Relaxed point defects in CaMgAl2Sn2N6 (Cm)

Each is one defect in a periodic cell, named by the atoms that it adds and removes. Nearby atoms may have rearranged, and its site needn't be the most stable one. Unless it was free, the lattice is the bulk crystal's, which may come from another functional.

One interstitial N atom (Al12Ca6Mg6N37Sn12, charge -1), loosely relaxed in r2SCAN:
73
Lattice="0 -10.195 0 -8.8741 -5.0975 -0.0339 -0.0036 0 -10.6259" pbc="T T T"
Al -6.933 -8.512 -10.651
Al -6.961 -11.858 -10.577
Al -1.005 -8.513 -10.572
Al -4.001 -3.396 -10.59
Al -1.053 -1.606 -10.553
N -6.959 -11.96 -8.666
N -6.902 -8.454 -8.703
N -0.99 -8.427 -8.653
N -3.916 -6.818 -8.75
N -4.003 -3.349 -8.679
N -1.031 -1.703 -8.647
N -3.988 -10.239 -8.408
N -1.058 -5.015 -8.268
N -6.94 -5.139 -8.23
Sn -4.948 -8.453 -8.016
Sn -5.042 -11.93 -7.896
Mg -7.857 -10.188 -7.928
Mg -1.945 -10.153 -7.887
Sn -7.992 -6.888 -7.892
Sn -2.021 -6.802 -7.869
Mg -4.853 -5.114 -7.908
Sn -2.108 -3.287 -7.862
Sn -7.969 -13.573 -7.84
N -4.491 -8.12 -6.068
N -5.192 -12.199 -5.855
N -7.637 -10.247 -5.885
N -1.582 -10.12 -5.852
N -8.184 -7.191 -5.855
N -4.493 -5.058 -5.874
N -8.028 -13.348 -5.801
N -1.956 -6.969 -5.818
N -2.264 -2.936 -5.838
Ca -6.804 -5.223 -5.357
Al -6.972 -11.859 -5.298
Ca -3.906 -10.211 -5.304
Al -0.965 -8.488 -5.272
Al -3.745 -6.624 -5.287
Ca -0.982 -4.947 -5.312
Al -4.017 -3.377 -5.298
Al -1.06 -1.585 -5.283
Al -7.197 -8.636 -5.13
N -5.432 -8.375 -5.002
N -6.958 -11.916 -3.368
N -0.999 -8.431 -3.352
N -3.869 -6.731 -3.383
N -4.013 -3.322 -3.379
N -1.078 -1.686 -3.361
N -7.214 -8.51 -3.221
N -6.954 -5.125 -2.893
N -3.996 -10.184 -2.804
Sn -5.109 -8.376 -2.847
N -1.063 -5.041 -2.834
Sn -7.976 -13.543 -2.569
Mg -1.93 -10.147 -2.554
Mg -4.854 -5.082 -2.571
Sn -5.057 -11.925 -2.546
Mg -7.896 -10.24 -2.472
Sn -8.078 -6.835 -2.496
Sn -2.037 -6.834 -2.52
Sn -2.12 -3.284 -2.535
N -5.204 -8.051 -0.68
N -8.103 -13.247 -0.534
N -5.193 -12.236 -0.515
N -7.534 -10.196 -0.458
N -1.569 -10.153 -0.526
N -8.156 -7.123 -0.463
N -2.173 -7.133 -0.498
N -4.505 -5.055 -0.548
N -2.238 -2.963 -0.506
Ca -3.93 -10.129 -0.222
Ca -6.824 -5.111 -0.083
Ca -0.991 -5.028 -0.055
Al -3.973 -6.741 -0.042

One interstitial N atom (Al12Ca6Mg6N37Sn12, charge -3), loosely relaxed in r2SCAN:
73
Lattice="0 -10.195 0 -8.8741 -5.0975 -0.0339 -0.0036 0 -10.6259" pbc="T T T"
Al -6.962 -11.865 -10.607
Ca -3.929 -10.204 -10.637
Al -6.96 -8.521 -10.605
Al -3.947 -6.762 -10.576
Ca -0.963 -5.095 -10.607
Al -3.949 -3.433 -10.575
Al -0.94 -8.703 -10.462
Al -0.929 -1.471 -10.454
N -8.673 -5.108 -9.356
N -7.001 -11.98 -8.696
N -7.001 -8.405 -8.695
N -4.023 -6.823 -8.663
N -4.031 -3.379 -8.66
N -1.157 -8.289 -8.606
N -1.164 -1.911 -8.601
N -4.056 -10.2 -8.168
N -1.085 -5.099 -8.119
Sn -8.031 -13.735 -7.987
Mg -1.795 -10.196 -7.977
Sn -8.032 -6.653 -7.985
Sn -5.106 -11.996 -7.866
Mg -7.873 -10.191 -7.89
Sn -5.103 -8.399 -7.869
Sn -2.147 -6.817 -7.772
Mg -4.741 -5.101 -7.753
Sn -2.154 -3.382 -7.772
N -6.651 -5.092 -7.716
N -8.148 -13.229 -5.885
N -7.488 -10.192 -5.863
N -1.589 -10.193 -5.869
N -8.144 -7.151 -5.886
N -5.176 -12.28 -5.816
N -5.173 -8.11 -5.819
N -2.212 -7.166 -5.746
N -4.369 -5.098 -5.722
N -2.215 -3.026 -5.745
Ca -3.903 -10.202 -5.48
Ca -6.783 -5.097 -5.427
Al -6.971 -11.879 -5.324
Al -6.969 -8.507 -5.325
Al -1.009 -8.544 -5.298
Ca -0.969 -5.101 -5.343
Al -1.009 -1.649 -5.3
Al -3.954 -6.782 -5.204
Al -3.955 -3.414 -5.202
N -6.954 -11.929 -3.393
N -6.951 -8.457 -3.395
N -1.033 -8.465 -3.372
N -1.032 -1.726 -3.375
N -3.975 -6.868 -3.304
N -3.976 -3.328 -3.304
N -4.059 -10.197 -3
N -6.932 -5.096 -2.911
N -1.062 -5.095 -2.877
Sn -8.004 -13.543 -2.599
Mg -7.857 -10.191 -2.573
Mg -1.978 -10.193 -2.611
Sn -8.002 -6.845 -2.601
Mg -4.851 -5.097 -2.557
Sn -5.061 -11.943 -2.546
Sn -5.06 -8.448 -2.546
Sn -2.059 -6.888 -2.476
Sn -2.061 -3.3 -2.474
N -8.128 -13.195 -0.605
N -1.746 -10.188 -0.623
N -8.123 -7.188 -0.608
N -5.165 -12.251 -0.507
N -7.489 -10.192 -0.539
N -5.162 -8.14 -0.506
N -2.165 -7.181 -0.459
N -4.453 -5.097 -0.544
N -2.17 -2.996 -0.457
Ca -6.848 -5.098 -0.041

One interstitial N atom (Al12Ca6Mg6N37Sn12, charge +2, atomic moments summing to 0.7 μB), loosely relaxed in r2SCAN:
73
Lattice="0 -10.195 0 -8.8741 -5.0975 -0.0339 -0.0036 0 -10.6259" pbc="T T T"
Al -6.938 -11.895 -10.592
Al -6.937 -8.464 -10.629
Al -1.023 -8.533 -10.564
Al -3.98 -6.752 -10.591
Al -3.992 -3.406 -10.575
Al -1.025 -1.632 -10.582
N -6.928 -11.963 -8.672
N -6.901 -8.339 -8.736
N -3.959 -6.822 -8.672
N -3.979 -3.321 -8.661
N -1.016 -1.712 -8.663
Mg -7.878 -10.147 -8.645
N -1.013 -8.439 -8.649
N -4.01 -10.176 -8.165
N -6.937 -5.083 -8.172
N -1.03 -5.067 -8.191
Sn -7.994 -13.532 -7.877
Sn -5.043 -11.937 -7.854
Mg -1.915 -10.171 -7.868
Sn -5.027 -8.401 -7.887
Sn -8 -6.825 -7.89
Sn -2.061 -6.845 -7.858
Mg -4.842 -5.074 -7.886
Sn -2.076 -3.295 -7.865
N -7.033 -9.872 -6.404
N -8.119 -13.269 -5.827
N -5.168 -12.241 -5.803
N -1.564 -10.174 -5.839
N -5.136 -8.087 -5.833
N -8.136 -7.13 -5.842
N -2.182 -7.145 -5.817
N -4.474 -5.075 -5.844
N -2.215 -2.983 -5.828
N -7.636 -10.473 -5.546
Ca -3.852 -10.186 -5.376
Ca -6.812 -5.104 -5.416
Al -3.936 -6.727 -5.265
Ca -1.159 -5.053 -5.322
Al -3.964 -3.412 -5.267
Al -1.034 -1.625 -5.255
Al -1.024 -8.535 -5.246
Al -6.838 -8.2 -5.199
Al -6.855 -12.194 -5.106
N -6.938 -8.478 -3.368
N -3.967 -6.832 -3.362
N -3.973 -3.348 -3.358
N -1.022 -1.725 -3.353
N -6.933 -11.959 -3.275
N -1.011 -8.454 -3.341
N -3.996 -10.193 -2.91
N -6.936 -5.109 -2.934
N -1.051 -5.085 -2.853
Sn -5.003 -8.43 -2.555
Sn -8.007 -6.838 -2.563
Mg -4.855 -5.089 -2.555
Sn -8.01 -13.583 -2.51
Sn -4.997 -11.955 -2.517
Mg -7.862 -10.201 -2.457
Mg -1.92 -10.183 -2.544
Sn -2.07 -6.873 -2.532
Sn -2.08 -3.302 -2.529
N -8.127 -7.131 -0.551
N -8.109 -13.259 -0.499
N -5.165 -12.215 -0.495
N -1.571 -10.176 -0.519
N -5.168 -8.127 -0.537
N -2.214 -7.174 -0.505
N -4.501 -5.078 -0.517
N -2.229 -2.981 -0.505
N -7.592 -10.182 -0.326
Ca -1.128 -5.08 -0.093
Ca -3.871 -10.182 -0.034
Ca -6.822 -5.115 -0.039

One interstitial N atom (Al12Ca6Mg6N37Sn12, charge -2, atomic moments summing to 0.7 μB), loosely relaxed in r2SCAN:
73
Lattice="0 -10.195 0 -8.8741 -5.0975 -0.0339 -0.0036 0 -10.6259" pbc="T T T"
Al -6.965 -11.861 -10.601
Al -6.965 -8.526 -10.6
Al -3.976 -6.758 -10.583
Al -3.977 -3.437 -10.581
Al -0.992 -8.574 -10.512
Al -0.988 -1.614 -10.51
N -8.482 -5.106 -9.195
N -6.986 -11.967 -8.689
N -6.986 -8.416 -8.688
N -4.016 -6.832 -8.671
N -4.022 -3.369 -8.668
N -1.131 -8.294 -8.635
N -1.135 -1.901 -8.632
N -4.035 -10.199 -8.183
N -1.084 -5.099 -8.139
Mg -1.8 -10.195 -7.975
Sn -8.025 -13.659 -7.929
Sn -5.088 -11.983 -7.865
Mg -7.868 -10.191 -7.899
Sn -5.086 -8.412 -7.868
Sn -8.024 -6.726 -7.927
Sn -2.141 -6.824 -7.788
Mg -4.741 -5.1 -7.798
Sn -2.145 -3.372 -7.789
N -6.666 -5.087 -7.708
N -8.151 -13.218 -5.854
N -7.492 -10.191 -5.87
N -1.573 -10.193 -5.881
N -8.146 -7.16 -5.854
N -5.171 -12.263 -5.819
N -5.17 -8.124 -5.822
N -2.217 -7.163 -5.759
N -4.418 -5.097 -5.755
N -2.217 -3.029 -5.759
Ca -3.884 -10.2 -5.449
Ca -6.807 -5.096 -5.4
Ca -0.953 -5.102 -5.358
Al -6.96 -11.863 -5.316
Al -6.959 -8.522 -5.316
Al -1.021 -8.545 -5.284
Al -1.02 -1.647 -5.287
Al -3.969 -6.777 -5.227
Al -3.969 -3.417 -5.225
N -6.948 -11.921 -3.39
N -6.946 -8.466 -3.391
N -1.044 -8.472 -3.359
N -1.043 -1.72 -3.361
N -3.991 -6.86 -3.324
N -3.991 -3.335 -3.323
N -4.024 -10.196 -2.935
N -6.953 -5.096 -2.892
N -1.057 -5.097 -2.889
Sn -8.009 -13.524 -2.601
Mg -7.854 -10.192 -2.564
Sn -8.007 -6.862 -2.603
Mg -4.864 -5.096 -2.567
Sn -5.057 -11.943 -2.541
Mg -1.948 -10.193 -2.542
Sn -5.057 -8.446 -2.54
Sn -2.078 -6.873 -2.517
Sn -2.078 -3.319 -2.516
N -8.147 -13.182 -0.6
N -8.144 -7.203 -0.603
N -5.173 -12.247 -0.506
N -7.501 -10.193 -0.53
N -1.648 -10.192 -0.518
N -5.173 -8.142 -0.504
N -2.202 -7.167 -0.498
N -4.487 -5.097 -0.546
N -2.204 -3.019 -0.496
Ca -6.868 -5.099 -0.133
Ca -3.911 -10.202 -0.016
Ca -0.964 -5.101 -0.004

One interstitial Ca atom (Al12Ca7Mg6N36Sn12, charge +2), relaxed in r2SCAN:
73
Lattice="0 -10.195 0 -8.8741 -5.0975 -0.0339 -0.0036 0 -10.6259" pbc="T T T"
Al -6.976 -11.835 -10.586
Al -6.958 -8.653 -10.609
Al -1.027 -8.534 -10.569
Al -3.815 -6.839 -10.633
Al -3.97 -3.511 -10.54
Al -0.966 -1.673 -10.517
Ca -6.077 -6.452 -9.68
N -6.959 -11.955 -8.673
N -1.027 -8.452 -8.65
N -6.924 -8.406 -8.641
N -4.01 -6.855 -8.64
N -3.985 -3.395 -8.628
N -1.025 -1.766 -8.608
N -3.996 -10.255 -8.204
N -1.054 -5.107 -8.177
N -6.977 -5.108 -8.094
Mg -7.842 -10.196 -7.866
Mg -1.92 -10.205 -7.853
Sn -8.023 -13.521 -7.813
Sn -5.052 -11.994 -7.838
Sn -2.081 -6.866 -7.818
Sn -2.088 -3.349 -7.805
Sn -5.003 -8.531 -7.747
Sn -8.094 -6.88 -7.677
Mg -4.812 -5.032 -7.654
N -8.148 -13.2 -5.787
N -5.165 -12.286 -5.808
N -7.482 -10.17 -5.847
N -1.561 -10.22 -5.822
N -2.229 -7.164 -5.798
N -2.199 -3.048 -5.764
N -5.143 -8.184 -5.743
N -8.112 -7.151 -5.681
N -4.546 -5.113 -5.683
Al -6.927 -11.826 -5.29
Ca -3.869 -10.263 -5.29
Al -1.057 -8.547 -5.269
Ca -6.872 -5.062 -5.313
Ca -0.935 -5.115 -5.344
Al -6.92 -8.548 -5.206
Al -3.985 -6.79 -5.207
Al -3.966 -3.442 -5.2
Al -1.036 -1.665 -5.178
N -6.919 -11.871 -3.388
N -1.099 -8.467 -3.368
N -6.919 -8.431 -3.292
N -3.994 -6.872 -3.294
N -3.959 -3.361 -3.296
N -1.005 -1.731 -3.267
N -1.043 -5.093 -2.88
N -3.995 -10.241 -2.793
N -6.987 -4.998 -2.831
Sn -8.077 -13.404 -2.694
Mg -7.846 -10.175 -2.588
Sn -2.076 -6.844 -2.564
Mg -4.86 -5.115 -2.579
Sn -5.052 -11.995 -2.514
Mg -1.909 -10.2 -2.491
Sn -5.018 -8.474 -2.487
Sn -7.967 -6.821 -2.513
Sn -2.06 -3.331 -2.489
N -8.245 -13.04 -0.648
N -7.512 -10.217 -0.563
N -5.245 -12.404 -0.494
N -1.523 -10.215 -0.466
N -2.143 -7.168 -0.539
N -4.578 -5.193 -0.463
N -5.122 -8.204 -0.427
N -7.996 -7.086 -0.445
Ca -6.942 -4.584 -0.422
N -2.184 -3.061 -0.442
Ca -3.861 -10.324 -0.033
Ca -0.925 -5.161 -0.026

One interstitial Mg atom (Al12Ca6Mg7N36Sn12, charge +2), relaxed in r2SCAN:
73
Lattice="0 -10.195 0 -8.8741 -5.0975 -0.0339 -0.0036 0 -10.6259" pbc="T T T"
Al -6.971 -11.826 -10.603
Al -6.971 -8.627 -10.623
Al -1.064 -8.508 -10.584
Al -3.858 -6.811 -10.63
Al -4.024 -3.507 -10.536
Al -0.997 -1.681 -10.533
Mg -6.013 -6.577 -9.668
N -6.957 -11.945 -8.689
N -1.044 -8.442 -8.665
N -6.883 -8.338 -8.69
N -4.054 -6.855 -8.665
N -3.993 -3.366 -8.637
N -1.045 -1.758 -8.629
N -6.955 -5.167 -8.355
N -4.004 -10.235 -8.227
N -1.061 -5.097 -8.202
Sn -8.002 -13.552 -7.884
Mg -7.841 -10.175 -7.901
Mg -1.936 -10.2 -7.864
Sn -5.052 -11.972 -7.842
Sn -5.004 -8.517 -7.753
Sn -8.082 -6.858 -7.762
Sn -2.103 -6.848 -7.836
Mg -4.852 -5.033 -7.756
Sn -2.1 -3.341 -7.818
N -8.125 -13.242 -5.853
N -7.486 -10.169 -5.878
N -5.163 -12.264 -5.812
N -1.576 -10.215 -5.835
N -2.232 -7.151 -5.81
N -8.111 -7.134 -5.754
N -4.572 -5.105 -5.77
N -2.209 -3.051 -5.774
N -5.148 -8.175 -5.75
Ca -0.937 -5.101 -5.365
Al -6.935 -11.835 -5.32
Ca -3.877 -10.247 -5.29
Al -1.048 -8.546 -5.298
Ca -6.869 -5.078 -5.278
Al -6.933 -8.537 -5.237
Al -4 -6.763 -5.23
Al -3.986 -3.449 -5.228
Al -1.035 -1.664 -5.214
N -6.937 -11.881 -3.411
N -1.083 -8.452 -3.391
N -6.94 -8.418 -3.318
N -4.023 -6.825 -3.306
N -3.995 -3.379 -3.307
N -1.019 -1.734 -3.294
N -1.049 -5.088 -2.9
N -4.008 -10.214 -2.796
N -7.014 -5.011 -2.822
Sn -8.071 -13.411 -2.658
Mg -7.85 -10.171 -2.607
Sn -2.089 -6.837 -2.598
Sn -5.064 -11.981 -2.531
Mg -1.91 -10.189 -2.519
Sn -5.04 -8.444 -2.499
Sn -7.992 -6.824 -2.508
Mg -4.919 -5.102 -2.495
Sn -2.083 -3.332 -2.516
N -8.263 -13.025 -0.629
N -7.509 -10.201 -0.579
N -2.191 -7.149 -0.566
N -5.233 -12.357 -0.509
N -1.51 -10.205 -0.491
N -2.217 -3.078 -0.465
N -5.163 -8.148 -0.429
N -7.999 -7.072 -0.426
N -4.721 -5.205 -0.365
Ca -7.103 -4.702 -0.31
Ca -3.878 -10.292 -0.057
Ca -0.923 -5.164 -0.055

One interstitial Al atom (Al13Ca6Mg6N36Sn12, charge +3), loosely relaxed in r2SCAN:
73
Lattice="0 -10.195 0 -8.8741 -5.0975 -0.0339 -0.0036 0 -10.6259" pbc="T T T"
Al -6.933 -11.877 -10.564
Al -6.956 -8.602 -10.639
Al -3.959 -6.853 -10.582
Al -3.972 -3.402 -10.604
Al -1.068 -8.567 -10.519
N -6.968 -8.55 -8.727
N -3.924 -6.959 -8.682
N -3.935 -3.281 -8.689
N -1.117 -1.772 -8.694
N -6.925 -12.019 -8.648
N -1.002 -8.538 -8.606
Mg -4.782 -5.101 -8.58
N -1.053 -5.158 -8.196
N -4.021 -10.239 -8.135
Sn -8.102 -6.978 -8.061
N -6.837 -5.284 -8.074
Sn -5.056 -8.504 -7.971
Mg -7.851 -10.268 -7.923
Sn -7.971 -13.616 -7.817
Sn -5.048 -11.997 -7.817
Mg -1.945 -10.228 -7.835
Sn -2.055 -6.931 -7.821
Sn -2.08 -3.403 -7.848
Al -6.169 -6.162 -6.421
N -5.307 -7.847 -5.987
N -8.184 -13.091 -5.857
N -7.475 -10.082 -5.889
N -7.938 -6.925 -5.918
N -5.196 -12.287 -5.768
N -1.618 -10.18 -5.812
N -2.249 -7.15 -5.776
N -4.745 -5.113 -5.823
N -2.14 -3.075 -5.808
Ca -3.913 -10.154 -5.389
Ca -0.907 -5.169 -5.36
Al -6.976 -11.71 -5.311
Al -6.977 -8.466 -5.261
Al -3.918 -3.435 -5.297
Al -0.957 -1.598 -5.278
Al -1.038 -8.532 -5.24
Al -3.948 -6.717 -5.199
Ca -6.549 -4.085 -4.677
N -6.96 -12.042 -3.402
N -6.94 -8.437 -3.373
N -4.038 -3.448 -3.373
N -0.986 -1.763 -3.381
N -1.034 -8.474 -3.33
N -4.014 -6.831 -3.307
N -4.021 -10.221 -2.951
N -1.046 -5.133 -2.921
Sn -5.046 -11.975 -2.563
Mg -7.838 -10.215 -2.594
Mg -1.932 -10.224 -2.58
N -6.975 -5.054 -2.616
Sn -2.072 -3.363 -2.607
Sn -5.044 -8.472 -2.529
Sn -7.995 -6.855 -2.526
Sn -2.084 -6.881 -2.536
Sn -8.112 -13.489 -2.368
Mg -4.864 -5.145 -2.327
N -7.488 -10.253 -0.574
N -2.231 -3.07 -0.58
N -5.181 -12.286 -0.543
N -1.576 -10.214 -0.535
N -5.167 -8.189 -0.505
N -8.156 -7.22 -0.492
N -2.203 -7.175 -0.505
N -8.163 -13.228 -0.377
N -4.593 -5.132 -0.244
Ca -3.894 -10.264 -0.056
Ca -6.978 -5.133 -0.096
Ca -0.935 -5.129 -0.068
Al -1.072 -1.701 -0.005

One interstitial Sn atom (Al12Ca6Mg6N36Sn13, charge +4), loosely relaxed in r2SCAN:
73
Lattice="0 -10.195 0 -8.8741 -5.0975 -0.0339 -0.0036 0 -10.6259" pbc="T T T"
Al -6.943 -11.868 -10.561
Al -3.961 -6.86 -10.585
Al -3.977 -3.382 -10.613
Al -1.071 -8.56 -10.516
N -6.953 -8.579 -8.738
N -3.951 -6.946 -8.67
Mg -4.818 -5.103 -8.731
N -3.97 -3.29 -8.691
N -1.177 -1.771 -8.717
N -6.937 -12.004 -8.644
N -1.026 -8.525 -8.606
Sn -8.146 -7.034 -8.199
N -6.918 -5.265 -8.222
N -1.068 -5.145 -8.197
N -4.019 -10.236 -8.13
Sn -5.054 -8.512 -7.97
Mg -7.869 -10.27 -7.93
Sn -2.116 -3.407 -7.86
Sn -8 -13.584 -7.84
Sn -5.058 -11.988 -7.823
Mg -1.946 -10.223 -7.829
Sn -2.07 -6.916 -7.827
Sn -6.271 -6.023 -6.332
N -8.051 -7.084 -6.001
N -7.501 -10.134 -5.902
N -5.283 -7.893 -5.942
N -8.08 -13.229 -5.829
N -5.169 -12.259 -5.768
N -1.607 -10.187 -5.815
N -2.194 -7.169 -5.779
N -2.132 -3.058 -5.822
N -4.588 -5.087 -5.728
Ca -3.89 -10.151 -5.386
Ca -0.929 -5.144 -5.358
Al -6.973 -11.737 -5.319
Al -6.992 -8.544 -5.256
Al -3.863 -3.346 -5.276
Al -0.992 -1.609 -5.28
Al -0.984 -8.565 -5.235
Al -3.876 -6.763 -5.159
Ca -6.327 -3.924 -4.469
N -6.957 -12.026 -3.387
N -6.949 -8.438 -3.379
N -4.05 -3.411 -3.356
N -0.993 -1.766 -3.382
N -1.032 -8.47 -3.332
N -4 -6.842 -3.288
N -4.015 -10.204 -2.956
N -1.06 -5.13 -2.926
Mg -7.855 -10.216 -2.595
Mg -1.931 -10.217 -2.585
N -6.975 -5.069 -2.612
Sn -2.076 -3.363 -2.6
Sn -5.045 -11.927 -2.52
Sn -5.049 -8.472 -2.529
Sn -8.008 -6.864 -2.52
Sn -2.073 -6.884 -2.519
Sn -8.128 -13.489 -2.361
Mg -4.835 -5.166 -2.301
N -7.5 -10.255 -0.585
N -2.243 -3.064 -0.585
N -5.182 -12.258 -0.515
N -1.565 -10.203 -0.549
N -5.169 -8.186 -0.508
N -8.168 -7.231 -0.47
N -2.204 -7.169 -0.491
N -8.165 -13.224 -0.372
N -4.596 -5.126 -0.245
Ca -7.008 -5.126 -0.144
Ca -0.942 -5.117 -0.069
Ca -3.878 -10.245 -0.039
Al -6.945 -8.618 -0.027
Al -1.097 -1.694 -0.02

One interstitial Sn atom (Al12Ca6Mg6N36Sn13, charge +2), loosely relaxed in r2SCAN:
73
Lattice="0 -10.195 0 -8.8741 -5.0975 -0.0339 -0.0036 0 -10.6259" pbc="T T T"
Al -6.89 -11.855 -10.575
Al -6.895 -8.592 -10.587
Al -3.93 -6.821 -10.638
Al -3.943 -3.397 -10.64
Al -1.057 -1.685 -10.563
Al -1.025 -8.558 -10.546
N -3.87 -6.964 -8.754
N -3.899 -3.243 -8.752
N -6.884 -11.977 -8.668
N -6.893 -8.501 -8.689
N -1.05 -1.748 -8.651
N -0.978 -8.508 -8.633
Mg -4.67 -5.102 -8.461
N -6.829 -5.191 -8.155
N -0.973 -5.112 -8.212
N -3.989 -10.192 -8.116
Sn -7.945 -13.564 -7.86
Mg -7.76 -10.234 -7.889
Sn -5.009 -8.426 -7.887
Sn -8.025 -6.954 -7.933
Sn -2.012 -6.865 -7.9
Sn -2.063 -3.387 -7.866
Sn -5.004 -11.971 -7.839
Mg -1.909 -10.208 -7.835
N -4.111 -5.104 -6.207
Sn -6.079 -5.444 -5.984
N -8.181 -13.21 -5.858
N -7.343 -10.212 -5.852
N -5.249 -7.859 -5.892
N -8.244 -7.26 -5.907
N -2.159 -7.13 -5.872
N -5.145 -12.332 -5.822
N -1.572 -10.208 -5.759
N -2.207 -3.109 -5.842
Ca -3.97 -10.195 -5.405
Ca -0.833 -5.102 -5.408
Al -6.914 -11.919 -5.277
Al -6.962 -8.511 -5.284
Al -1.101 -8.455 -5.316
Al -3.82 -6.746 -5.286
Al -3.929 -3.457 -5.308
Al -1.137 -1.773 -5.321
Ca -8.29 -5.107 -4.588
N -6.908 -11.97 -3.366
N -0.929 -8.49 -3.368
N -6.907 -8.446 -3.376
N -3.931 -6.804 -3.383
N -3.967 -3.439 -3.387
N -0.942 -1.737 -3.375
N -3.977 -10.205 -2.97
N -0.976 -5.113 -2.941
Sn -4.991 -11.978 -2.596
Mg -7.77 -10.213 -2.602
Sn -4.992 -8.439 -2.587
Sn -2.008 -6.869 -2.572
N -7.019 -5.123 -2.585
Sn -2.04 -3.366 -2.6
Mg -1.923 -10.207 -2.533
Mg -4.911 -5.115 -2.464
Sn -7.95 -13.45 -2.387
Sn -7.97 -6.977 -2.391
N -5.139 -12.261 -0.571
N -7.439 -10.223 -0.563
N -5.143 -8.148 -0.564
N -2.182 -3.06 -0.578
N -1.569 -10.211 -0.507
N -2.157 -7.164 -0.549
N -8.115 -13.214 -0.394
N -8.138 -7.238 -0.396
N -4.547 -5.112 -0.344
Ca -6.909 -5.136 -0.069
Ca -0.873 -5.1 -0.074
Ca -3.895 -10.219 -0.036

One interstitial Sn atom (Al12Ca6Mg6N36Sn13, charge +3, atomic moments summing to 0.7 μB), loosely relaxed in r2SCAN:
73
Lattice="0 -10.195 0 -8.8741 -5.0975 -0.0339 -0.0036 0 -10.6259" pbc="T T T"
Al -6.941 -11.871 -10.564
Al -3.97 -6.825 -10.566
Al -3.985 -3.403 -10.579
Al -1.067 -8.563 -10.528
N -6.94 -8.585 -8.76
N -6.933 -12.022 -8.65
N -3.932 -6.948 -8.675
N -3.966 -3.283 -8.678
N -1.168 -1.766 -8.738
N -1.004 -8.533 -8.617
Mg -4.772 -5.106 -8.306
Sn -8.138 -7.051 -8.192
N -1.059 -5.15 -8.208
N -4.025 -10.203 -8.126
N -6.935 -5.298 -8.136
Mg -7.856 -10.276 -7.946
Sn -5.068 -8.467 -7.931
Sn -2.094 -3.398 -7.876
Sn -7.981 -13.613 -7.821
Sn -5.051 -11.963 -7.826
Mg -1.941 -10.224 -7.842
Sn -2.052 -6.931 -7.841
N -8.179 -7.276 -6.065
Sn -6.494 -5.959 -6.068
N -4.485 -5.067 -5.968
N -7.491 -10.175 -5.923
N -5.329 -7.874 -5.924
N -8.08 -13.22 -5.816
N -5.153 -12.254 -5.773
N -1.588 -10.204 -5.824
N -2.198 -7.198 -5.797
N -2.127 -3.07 -5.844
Ca -3.883 -10.134 -5.394
Ca -0.925 -5.147 -5.381
Al -6.966 -11.756 -5.322
Al -7.011 -8.585 -5.279
Al -3.843 -3.374 -5.338
Al -1.005 -1.646 -5.299
Al -0.977 -8.577 -5.238
Al -3.898 -6.725 -5.247
Ca -6.241 -3.895 -4.427
N -6.956 -12.015 -3.38
N -6.969 -8.439 -3.394
N -4.011 -6.809 -3.35
N -4.044 -3.417 -3.387
N -0.998 -1.761 -3.389
N -1.037 -8.471 -3.334
N -4.02 -10.188 -2.96
N -1.059 -5.129 -2.931
Mg -7.855 -10.216 -2.596
Mg -1.938 -10.216 -2.589
Sn -5.058 -8.44 -2.565
N -6.961 -5.053 -2.584
Sn -2.08 -3.361 -2.604
Sn -5.035 -11.922 -2.521
Sn -2.093 -6.88 -2.542
Sn -8.004 -6.842 -2.53
Sn -8.127 -13.496 -2.365
Mg -4.825 -5.169 -2.291
N -7.498 -10.252 -0.585
N -1.587 -10.201 -0.556
N -2.248 -3.065 -0.586
N -5.173 -12.254 -0.513
N -5.179 -8.148 -0.543
N -8.167 -7.217 -0.488
N -2.214 -7.174 -0.508
N -8.16 -13.229 -0.376
N -4.573 -5.118 -0.268
Ca -6.932 -5.127 -0.071
Ca -0.951 -5.121 -0.077
Ca -3.895 -10.205 -0.041
Al -6.944 -8.606 -0.04
Al -1.097 -1.688 -0.028

N in place of one Ca atom (Al12Ca5Mg6N37Sn12, charge +1), loosely relaxed in r2SCAN:
72
Lattice="0 -10.195 0 -8.8741 -5.0975 -0.0339 -0.0036 0 -10.6259" pbc="T T T"
Al -6.946 -11.875 -10.632
Al -6.952 -8.547 -10.636
Al -1.121 -8.521 -10.587
Al -1.092 -1.664 -10.594
Al -4.052 -3.325 -10.478
Al -4.109 -6.865 -10.417
N -5.125 -5.121 -10.381
N -6.092 -4.577 -9.767
N -6.907 -11.905 -8.707
N -6.886 -8.54 -8.715
N -1.034 -8.479 -8.677
N -6.765 -5.093 -8.651
N -1.011 -1.723 -8.679
N -3.96 -6.883 -8.554
N -3.922 -3.346 -8.594
N -3.979 -10.218 -8.218
N -1.014 -5.111 -8.202
Sn -7.944 -6.933 -8.051
Sn -7.974 -13.505 -8.022
Mg -7.821 -10.216 -7.859
Mg -1.908 -10.204 -7.86
Sn -5.027 -11.948 -7.832
Sn -5.027 -8.497 -7.802
Sn -2.025 -6.876 -7.825
Mg -4.73 -5.113 -7.763
Sn -2.006 -3.332 -7.831
N -8.107 -13.263 -5.967
N -8.093 -7.137 -5.989
N -5.148 -12.25 -5.81
N -7.485 -10.199 -5.831
N -1.558 -10.198 -5.824
N -5.147 -8.162 -5.788
N -2.19 -7.142 -5.795
N -2.183 -3.06 -5.799
N -4.615 -5.102 -5.724
Ca -3.873 -10.217 -5.352
Ca -6.994 -5.108 -5.374
Al -6.936 -11.881 -5.302
Al -6.938 -8.523 -5.292
Al -1.009 -8.54 -5.265
Al -3.972 -6.784 -5.259
Ca -0.923 -5.113 -5.32
Al -3.967 -3.422 -5.264
Al -0.997 -1.663 -5.282
N -6.952 -11.993 -3.394
N -6.96 -8.4 -3.385
N -0.993 -1.749 -3.354
N -1.01 -8.448 -3.342
N -3.971 -6.837 -3.336
N -3.959 -3.35 -3.343
Mg -4.992 -5.086 -3.052
N -7.011 -5.091 -3.014
N -4.022 -10.193 -2.904
N -1.033 -5.108 -2.853
Sn -5.058 -11.954 -2.576
Mg -7.805 -10.2 -2.616
Mg -1.928 -10.198 -2.581
Sn -5.063 -8.433 -2.573
Sn -7.995 -13.557 -2.462
Sn -2.07 -6.866 -2.505
Sn -7.983 -6.823 -2.456
Sn -2.051 -3.335 -2.525
N -5.186 -12.28 -0.556
N -7.367 -10.206 -0.609
N -8.33 -13.002 -0.548
N -1.672 -10.193 -0.531
N -5.206 -8.101 -0.549
N -8.272 -7.33 -0.521
N -2.359 -7.046 -0.453
N -2.304 -3.137 -0.478
Ca -3.989 -10.196 -0.1
Ca -0.812 -5.129 -0.081
